Relaxed structures from a DFT study of an adatom of O on free-standing monolayer 1T-SnS2

They can include metastable forms and reference structures, such as a clean host or a free molecule. Learned potentials proposed many of the starting structures, and made any amorphous part.

A slab (OS72Sn36), relaxed in HSE06:
109
Lattice="21.9573 0 0 -10.9787 19.0156 0 0 0 19" pbc="T T F"
S 1.85 1.078 7.744
S 5.5 1.067 7.745
S 14.662 10.54 7.74
S 10.976 10.551 7.744
S -5.449 13.711 7.73
S 9.141 13.707 7.743
S 12.843 13.697 7.701
S -7.27 16.892 7.701
S -3.627 16.895 7.74
S 11.042 16.867 7.681
S 9.149 1.062 7.763
S 12.805 1.063 7.818
S 3.63 4.226 7.82
S 7.303 4.236 7.779
S 10.969 4.232 7.78
S 14.632 4.226 7.818
S -1.819 7.371 7.841
S 1.821 7.381 7.847
S 5.472 7.404 7.818
S 9.132 7.403 7.778
S 12.804 7.392 7.763
S 16.486 7.379 7.794
S -3.629 10.542 7.782
S 0.021 10.552 7.824
S 3.667 10.578 7.845
S 7.304 10.589 7.817
S -1.795 13.718 7.781
S 1.856 13.737 7.839
S 0.023 16.897 7.793
S -0.04 4.186 7.89
S 18.304 4.203 7.887
S 5.504 13.788 7.887
S 3.683 16.91 7.884
S 20.042 0.984 8.028
S 16.473 1.056 7.951
S 7.34 17.016 8.027
Sn -9.094 15.816 9.134
Sn 9.238 15.794 9.149
Sn -10.889 18.967 9.149
Sn 10.952 0.002 9.236
Sn 5.481 3.169 9.229
Sn 9.132 3.176 9.224
Sn 7.309 6.345 9.242
Sn 10.964 6.35 9.223
Sn 14.623 6.361 9.237
Sn -5.477 9.499 9.219
Sn 9.145 9.516 9.227
Sn 12.815 9.509 9.196
Sn -7.291 12.659 9.169
Sn -3.638 12.665 9.211
Sn 11.011 12.657 9.175
Sn -5.458 15.832 9.169
Sn -1.816 15.841 9.218
Sn -7.285 18.998 9.176
Sn -3.656 19.01 9.197
Sn 14.569 0.015 9.332
Sn 1.816 3.146 9.294
Sn 12.779 3.187 9.262
Sn 16.421 3.223 9.334
Sn -0.003 6.322 9.31
Sn 3.655 6.331 9.281
Sn 18.295 6.331 9.29
Sn -1.818 9.497 9.266
Sn 1.836 9.504 9.29
Sn 5.494 9.516 9.279
Sn 0.015 12.673 9.265
Sn 3.672 12.689 9.307
Sn 7.333 12.701 9.291
Sn 1.835 15.852 9.287
Sn 20.105 3.143 9.399
Sn 5.501 15.879 9.395
Sn 18.158 0.081 9.565
O 9.783 17.595 10.279
S 12.83 11.619 10.632
S -7.291 14.774 10.61
S 11.046 14.757 10.605
S -9.085 17.918 10.606
S -5.476 17.941 10.633
S 0.014 1.991 10.738
S 3.675 2.073 10.675
S 7.308 2.104 10.663
S 10.937 2.123 10.687
S 1.833 5.258 10.747
S 5.494 5.271 10.702
S 9.138 5.289 10.678
S 12.779 5.313 10.687
S 16.414 5.355 10.738
S 3.668 8.448 10.733
S -3.665 8.46 10.708
S 0.002 8.452 10.738
S 7.332 8.455 10.701
S 10.981 8.467 10.662
S 14.625 8.477 10.669
S -5.482 11.62 10.651
S -1.83 11.622 10.698
S 1.831 11.62 10.737
S 5.512 11.631 10.744
S 9.191 11.628 10.673
S -3.654 14.785 10.651
S -0.01 14.791 10.707
S 7.431 14.838 10.735
S -1.857 17.957 10.668
S 1.741 17.969 10.736
S 14.561 2.157 10.756
S -1.83 5.295 10.78
S 3.649 14.784 10.777
S 18.184 2.286 10.876
S 5.282 17.971 10.874
S 8.677 18.237 11.319

A slab (OS72Sn36, charge +2), relaxed in rev-vdW-DF2:
109
Lattice="22.0974 0 0 -11.0487 19.1369 0 0 0 19" pbc="T T F"
S 12.933 13.795 7.631
S 11.112 17.099 7.604
S 1.939 1.16 7.678
S 7.326 10.555 7.739
S 11.029 10.589 7.693
S 14.76 10.6 7.72
S -5.484 13.816 7.737
S 9.116 13.771 7.669
S -7.336 17.039 7.713
S 5.545 1.083 7.768
S 9.2 1.065 7.792
S 12.864 1.066 7.81
S 14.735 4.25 7.81
S 3.681 4.286 7.832
S 7.355 4.26 7.795
S 11.036 4.251 7.78
S 5.501 7.447 7.844
S 9.19 7.423 7.768
S 12.888 7.423 7.753
S 16.6 7.414 7.8
S -3.647 10.616 7.802
S -1.802 13.815 7.828
S -3.664 17.015 7.781
S 0.015 17 7.842
S 16.561 1.075 7.894
S -0.023 4.234 7.888
S 18.434 4.214 7.889
S -1.826 7.427 7.863
S 1.843 7.45 7.889
S 0.028 10.635 7.88
S 3.694 10.671 7.924
S 1.885 13.823 7.928
S 20.174 0.947 8.022
S 5.563 13.921 8.036
S 3.707 16.979 7.95
S 7.285 17.075 8.05
Sn 9.385 15.896 8.872
Sn 0.195 0.145 9.068
Sn 11.123 12.687 9.12
Sn -9.126 15.898 9.131
Sn 3.738 0.009 9.223
Sn 9.219 9.523 9.235
Sn 12.921 9.54 9.207
Sn 7.34 12.569 9.179
Sn -7.325 12.728 9.177
Sn -5.489 15.931 9.232
Sn 7.369 0.002 9.274
Sn 11.007 0.007 9.304
Sn 14.628 0.045 9.343
Sn 5.536 3.198 9.289
Sn 9.198 3.193 9.28
Sn 12.86 3.216 9.287
Sn 1.869 3.254 9.327
Sn -3.682 6.384 9.338
Sn 7.363 6.367 9.294
Sn 11.045 6.375 9.257
Sn 14.729 6.384 9.272
Sn -5.506 9.556 9.258
Sn -1.838 9.568 9.338
Sn -3.665 12.748 9.274
Sn -1.842 15.944 9.303
Sn -1.851 3.212 9.426
Sn 16.533 3.229 9.357
Sn -0.005 6.393 9.37
Sn 3.685 6.387 9.357
Sn 5.497 9.528 9.356
Sn 1.832 9.571 9.389
Sn -0.002 12.756 9.369
Sn 1.809 15.959 9.394
Sn 18.225 0.072 9.529
Sn 3.662 12.761 9.466
Sn 5.458 16.022 9.59
S 11.115 14.79 10.537
S -9.331 18.031 10.637
S 11.055 8.54 10.721
S 14.727 8.515 10.735
S -5.541 11.698 10.725
S 12.902 11.678 10.657
S 9.216 11.762 10.664
S -7.369 14.874 10.671
S -5.568 18.054 10.737
S 0.037 2.05 10.782
S 3.672 2.087 10.753
S 7.352 2.122 10.767
S 11.023 2.144 10.774
S 14.667 2.182 10.812
S 5.534 5.305 10.804
S 9.208 5.327 10.763
S 16.551 5.345 10.813
S 12.87 5.35 10.76
S -3.699 8.515 10.801
S 7.396 8.519 10.773
S -1.863 11.697 10.817
S -3.701 14.879 10.76
S -0.032 14.888 10.845
S -1.886 18.076 10.784
S 1.762 18.107 10.837
S 18.385 2.178 10.92
S -1.842 5.33 10.869
S 1.845 5.313 10.851
S -0.012 8.507 10.857
S 3.691 8.504 10.867
S 1.825 11.683 10.9
S 5.602 11.711 10.85
S 3.638 14.876 10.97
S 5.306 18.205 10.952
O 8.379 18.246 11.124
S 8.812 16.749 11.233
S 7.243 15.343 11.396

A slab (OS72Sn36, charge +1, net moment 1 μB), relaxed in r2SCAN+rVV10:
109
Lattice="21.931 0 0 -10.9655 18.9928 0 0 0 19" pbc="T T F"
S 11.121 16.906 7.694
S 10.954 10.517 7.814
S 14.656 10.516 7.837
S -5.426 13.708 7.844
S 9.061 13.655 7.776
S 12.852 13.686 7.766
S 5.46 1.07 7.931
S 9.109 1.065 7.891
S 12.742 1.077 7.876
S 16.403 1.096 7.939
S 7.276 4.223 7.924
S 10.938 4.229 7.883
S 14.615 4.235 7.908
S 9.113 7.374 7.882
S 12.789 7.375 7.866
S 16.474 7.365 7.915
S -3.612 10.531 7.908
S 7.276 10.493 7.855
S -1.785 13.707 7.915
S -7.246 16.91 7.854
S -3.63 16.885 7.882
S 0.007 16.877 7.905
S 1.809 1.077 8.006
S -0.014 4.202 8.043
S 3.624 4.22 7.998
S 18.295 4.204 8.008
S -1.804 7.372 7.982
S 1.827 7.389 8.007
S 5.453 7.384 7.958
S 0.031 10.548 7.975
S 3.669 10.583 8.006
S 1.866 13.715 7.981
S 3.663 16.865 7.959
S 20.003 1.03 8.112
S 5.521 13.8 8.067
S 7.276 16.95 8.061
Sn 9.366 15.797 8.9
Sn 11.052 12.604 9.232
Sn 10.955 6.334 9.346
Sn 9.149 9.466 9.328
Sn 12.823 9.475 9.305
Sn 7.301 12.519 9.272
Sn -7.261 12.635 9.272
Sn -9.041 15.797 9.255
Sn -5.443 15.813 9.328
Sn 7.305 -0.001 9.369
Sn 10.922 0.01 9.358
Sn 14.52 0.051 9.357
Sn 5.472 3.163 9.427
Sn 9.116 3.172 9.369
Sn 12.758 3.197 9.357
Sn 16.408 3.209 9.43
Sn -3.655 6.334 9.437
Sn 7.299 6.322 9.39
Sn 14.616 6.34 9.364
Sn -5.461 9.485 9.351
Sn -1.818 9.492 9.425
Sn 5.463 9.469 9.431
Sn -3.631 12.652 9.353
Sn 0.006 12.663 9.427
Sn -1.823 15.827 9.367
Sn 1.804 15.845 9.413
Sn -7.284 18.981 9.412
Sn 0.074 0.043 9.489
Sn 18.11 0.098 9.504
Sn 1.826 3.184 9.51
Sn 20.091 3.173 9.541
Sn -0.004 6.331 9.481
Sn 3.649 6.328 9.462
Sn 1.824 9.498 9.467
Sn 3.643 12.677 9.496
Sn 5.431 15.915 9.544
S 11.02 14.685 10.622
S 12.813 11.583 10.743
S 9.153 11.666 10.739
S 10.941 2.126 10.823
S 14.547 2.155 10.845
S 9.138 5.292 10.834
S 12.766 5.307 10.823
S 7.336 8.465 10.842
S 10.969 8.473 10.793
S 14.615 8.451 10.811
S -5.482 11.601 10.795
S -7.285 14.728 10.753
S -3.649 14.762 10.819
S -5.461 17.907 10.835
S -1.842 17.939 10.834
S 1.763 17.971 10.844
S 3.668 2.082 10.913
S 7.313 2.107 10.854
S 5.499 5.281 10.895
S 16.409 5.304 10.883
S -3.669 8.456 10.874
S -0.005 8.454 10.928
S 3.672 8.461 10.93
S -1.834 11.614 10.871
S 1.828 11.614 10.934
S 5.555 11.652 10.893
S -0.009 14.785 10.871
S 3.63 14.792 10.949
S -9.038 17.798 10.865
S 5.279 18.058 10.908
S 18.201 2.145 10.974
S 0.007 2.16 11.006
S -1.848 5.302 10.955
S 1.838 5.299 10.956
O 8.215 18.073 11.133
S 8.725 16.619 11.224
S 7.196 15.155 11.306

A slab (OS72Sn36, charge +1, net moment 1 μB), relaxed in rev-vdW-DF2:
109
Lattice="22.0974 0 0 -11.0487 19.1369 0 0 0 19" pbc="T T F"
S 5.544 1.069 7.838
S 9.211 1.07 7.814
S 12.877 1.077 7.794
S 16.551 1.085 7.791
S 3.699 4.267 7.837
S 7.38 4.261 7.821
S 11.06 4.264 7.824
S 14.749 4.258 7.85
S 1.831 7.431 7.837
S 5.533 7.443 7.813
S 9.223 7.448 7.825
S -0.019 10.618 7.832
S 3.672 10.616 7.804
S 7.372 10.613 7.795
S -1.864 13.813 7.833
S 1.819 13.808 7.795
S 5.509 13.797 7.776
S 9.216 13.787 7.791
S -3.7 17.007 7.84
S -0.02 17.009 7.804
S 3.654 17.009 7.774
S 7.326 16.986 7.777
S 1.883 1.087 7.888
S -0.015 4.228 7.901
S 18.445 4.22 7.91
S -1.849 7.425 7.872
S 16.581 7.433 7.877
S 12.902 7.45 7.854
S -3.696 10.626 7.863
S 11.061 10.645 7.853
S 14.727 10.645 7.88
S -5.545 13.824 7.876
S 12.876 13.864 7.914
S -7.395 17.009 7.904
S 20.326 0.974 8.053
S 11.005 17.115 8.054
Sn 9.142 15.849 9.236
Sn 5.468 15.915 9.244
Sn 7.251 19.127 9.239
Sn 7.393 0.003 9.316
Sn 11.04 -0.001 9.291
Sn 14.68 -0.002 9.259
Sn 5.555 3.207 9.321
Sn 9.22 3.197 9.308
Sn 12.888 3.197 9.31
Sn 3.699 6.402 9.315
Sn 7.378 6.387 9.308
Sn 11.056 6.383 9.324
Sn 14.733 6.383 9.349
Sn -1.847 9.566 9.342
Sn 1.832 9.564 9.308
Sn 5.519 9.562 9.292
Sn 9.213 9.562 9.312
Sn -0.016 12.749 9.305
Sn 3.655 12.74 9.275
Sn 7.338 12.714 9.261
Sn -3.688 12.755 9.345
Sn -1.851 15.942 9.31
Sn 1.812 15.933 9.274
Sn 3.759 0.015 9.36
Sn -1.831 3.196 9.449
Sn 1.893 3.249 9.358
Sn 16.566 3.2 9.354
Sn -3.68 6.38 9.374
Sn 0.003 6.385 9.352
Sn -5.524 9.569 9.36
Sn 12.894 9.568 9.351
Sn 11.055 12.746 9.358
Sn -7.364 12.761 9.378
Sn -5.519 15.948 9.356
Sn 0.191 0.112 9.491
Sn -9.198 15.955 9.452
S 7.392 2.135 10.798
S 11.06 2.12 10.786
S 14.727 2.092 10.786
S 18.393 2.053 10.842
S 3.731 2.155 10.827
S 5.543 5.335 10.798
S 9.216 5.321 10.797
S 12.892 5.308 10.814
S 16.571 5.303 10.849
S 1.877 5.362 10.83
S -3.681 8.508 10.845
S 0.006 8.512 10.821
S 3.692 8.525 10.793
S 7.365 8.518 10.787
S 11.042 8.51 10.816
S 14.73 8.504 10.841
S -5.521 11.694 10.848
S -1.838 11.696 10.818
S 1.839 11.695 10.783
S 5.515 11.701 10.767
S 9.174 11.707 10.789
S -3.674 14.886 10.824
S -0.001 14.882 10.784
S 3.665 14.874 10.752
S 7.307 14.863 10.763
S 10.971 14.904 10.845
S 5.474 18.033 10.762
S -5.468 18.083 10.833
S -1.819 18.073 10.794
S 1.842 18.063 10.765
S 0.089 2.233 10.918
S -1.838 5.333 10.878
S 12.878 11.699 10.853
S -7.351 14.88 10.882
S -9.073 18.1 10.919
S 8.703 17.789 11.155
O 10.062 18.568 11.226

A slab (OS72Sn36), relaxed in rev-vdW-DF2:
109
Lattice="22.0974 0 0 -11.0487 19.1369 0 0 0 19" pbc="T T F"
S 5.543 1.07 7.809
S 9.219 1.072 7.782
S 12.9 1.073 7.801
S 3.698 4.266 7.809
S 7.385 4.264 7.791
S 11.073 4.264 7.81
S 1.827 7.43 7.802
S 5.538 7.448 7.783
S 9.229 7.457 7.811
S 12.907 7.452 7.844
S -3.7 10.622 7.834
S -0.024 10.614 7.796
S 3.668 10.616 7.774
S 7.379 10.635 7.802
S -1.869 13.809 7.796
S 1.816 13.806 7.771
S 5.505 13.8 7.79
S -3.701 17.004 7.802
S -0.02 17.005 7.773
S 3.655 17.004 7.79
S 1.872 1.081 7.898
S 16.593 1.064 7.881
S -0.021 4.231 7.892
S 14.765 4.247 7.863
S 18.444 4.212 7.928
S -1.853 7.42 7.851
S 16.582 7.429 7.864
S 14.725 10.646 7.863
S 11.06 10.662 7.863
S -5.549 13.822 7.851
S 9.217 13.837 7.88
S 12.87 13.867 7.926
S -7.394 17.003 7.892
S 7.318 16.984 7.875
S 20.315 0.98 8.116
S 11.006 17.104 8.114
Sn 3.759 0.014 9.346
Sn 7.395 0.003 9.277
Sn 1.892 3.248 9.346
Sn 5.557 3.208 9.29
Sn 9.226 3.198 9.279
Sn 12.898 3.191 9.31
Sn 0.006 6.379 9.328
Sn 3.7 6.402 9.278
Sn 7.382 6.391 9.28
Sn 11.059 6.385 9.307
Sn 14.737 6.378 9.341
Sn -1.848 9.562 9.31
Sn 1.833 9.562 9.27
Sn 5.518 9.567 9.267
Sn 9.213 9.575 9.311
Sn 12.892 9.573 9.341
Sn 16.571 9.567 9.337
Sn -0.016 12.749 9.266
Sn 3.658 12.739 9.257
Sn 7.329 12.732 9.302
Sn -3.691 12.755 9.31
Sn -1.851 15.943 9.269
Sn 1.813 15.935 9.256
Sn 5.469 15.915 9.29
Sn -5.521 15.952 9.328
Sn -0.004 19.132 9.265
Sn 3.643 19.118 9.302
Sn 16.58 3.185 9.397
Sn -3.678 6.372 9.364
Sn -7.37 12.766 9.364
Sn 11.049 12.766 9.395
Sn 9.135 15.881 9.403
Sn 7.273 19.107 9.406
Sn 0.185 0.106 9.537
Sn -1.822 3.185 9.472
Sn -9.203 15.966 9.47
S 1.826 11.686 10.75
S -0.016 14.876 10.749
S 7.398 2.136 10.762
S 11.05 2.119 10.765
S 14.707 2.103 10.814
S 3.755 2.168 10.805
S 5.549 5.339 10.763
S 9.214 5.319 10.771
S 12.886 5.313 10.804
S 1.894 5.375 10.804
S -3.679 8.514 10.821
S 0.008 8.516 10.787
S 3.688 8.517 10.757
S 7.36 8.51 10.767
S 11.044 8.503 10.804
S 14.732 8.506 10.824
S -5.515 11.694 10.821
S -1.839 11.696 10.78
S 5.488 11.663 10.761
S 9.176 11.686 10.814
S 7.244 14.792 10.827
S -3.669 14.886 10.787
S 3.63 14.854 10.753
S 5.384 18.014 10.828
S -5.446 18.089 10.804
S -1.828 18.072 10.756
S 1.796 18.058 10.76
S 18.396 2.119 10.916
S 0.129 2.271 10.929
S 16.566 5.325 10.852
S -1.827 5.351 10.871
S 12.894 11.685 10.851
S -7.329 14.879 10.871
S 11.033 14.872 10.913
S -9.017 18.113 10.928
S 8.735 17.8 11.126
O 10.11 18.591 11.229
